Relaxed crystal structures

Ta2ReSi (P42/nbc), relaxed in r2SCAN:
{"group": "P4_2/nbc", "origin": 2, "cell": {"a": 10.037, "c": 4.984}, "sites": [["Ta", "8h", 0.6003, 0.25, 0], ["Ta", "8j", 0.0477, 0.0477, 0.25], ["Re", "8j", 0.6622, 0.6622, 0.25], ["Si", "8i", 0.5392, 0.25, 0.5]]}

Ta2ReSi (P42/n), no spin, relaxed in r2SCAN:
{"group": "P4_2/n", "origin": 2, "cell": {"a": 10.012, "c": 5.07}, "sites": [["Re", "8g", 0.0362, 0.6011, 0.2488], ["Ta", "8g", 0.1106, 0.1975, 0.0173], ["Ta", "8g", 0.1325, 0.6695, 0.7295], ["Si", "8g", 0.0498, 0.1817, 0.5128]]}

Ta2WSi (P42/nbc), relaxed in r2SCAN:
{"group": "P4_2/nbc", "origin": 2, "cell": {"a": 10.064, "c": 5.09}, "sites": [["Ta", "8h", 0.6008, 0.25, 0], ["Ta", "8j", 0.0443, 0.0443, 0.25], ["W", "8j", 0.6622, 0.6622, 0.25], ["Si", "8i", 0.5406, 0.25, 0.5]]}

Ta2OsSi (P42/n), relaxed in r2SCAN:
{"group": "P4_2/n", "origin": 2, "cell": {"a": 9.975, "c": 5.056}, "sites": [["Os", "8g", 0.0459, 0.6062, 0.2809], ["Ta", "8g", 0.1149, 0.1938, 0.0027], ["Ta", "8g", 0.1287, 0.6739, 0.7491], ["Si", "8g", 0.0524, 0.1654, 0.4994]]}

Ta2OsSi (P42/n), relaxed in PBEsol:
{"group": "P4_2/n", "origin": 2, "cell": {"a": 9.932, "c": 5.041}, "sites": [["Os", "8g", 0.046, 0.6059, 0.2809], ["Ta", "8g", 0.1144, 0.1938, 0.0033], ["Ta", "8g", 0.1287, 0.674, 0.7499], ["Si", "8g", 0.0525, 0.1658, 0.5004]]}

Ta2IrSi (P42/n), relaxed in r2SCAN:
{"group": "P4_2/n", "origin": 2, "cell": {"a": 9.961, "c": 5.081}, "sites": [["Ir", "8g", 0.0484, 0.6138, 0.2759], ["Ta", "8g", 0.1206, 0.1915, 0.0027], ["Ta", "8g", 0.1257, 0.6739, 0.7497], ["Si", "8g", 0.0526, 0.155, 0.4948]]}

Ta2RuSi (P42/n), relaxed in r2SCAN:
{"group": "P4_2/n", "origin": 2, "cell": {"a": 9.978, "c": 5.022}, "sites": [["Ru", "8g", 0.0447, 0.6049, 0.2774], ["Ta", "8g", 0.1159, 0.1939, 0.0032], ["Ta", "8g", 0.1285, 0.6737, 0.7419], ["Si", "8g", 0.0514, 0.1654, 0.5007]]}

Ta2OsSi (I-4), no spin, relaxed in r2SCAN:
{"group": "I-4", "cell": {"a": 10, "c": 5.016}, "sites": [["Ta", "8g", 0.865, 0.9452, 0.7569], ["Si", "8g", 0.8011, 0.9262, 0.2537], ["Ta", "8g", 0.8785, 0.4214, 0.4935], ["Os", "8g", 0.7937, 0.3548, 0.0045]]}
